Relaxed crystal structures

Cu2MnGa (Fm-3m), relaxed in r2SCAN:
{"group": "Fm-3m", "cell": {"a": 5.914}, "sites": [["Cu", "8c", 0.25, 0.25, 0.25], ["Mn", "4a", 0, 0, 0], ["Ga", "4b", 0.5, 0.5, 0.5]]}

MnCuZn2 (Fm-3m), relaxed in r2SCAN:
{"group": "Fm-3m", "cell": {"a": 5.962}, "sites": [["Zn", "8c", 0.25, 0.25, 0.25], ["Mn", "4a", 0, 0, 0], ["Cu", "4b", 0.5, 0.5, 0.5]]}
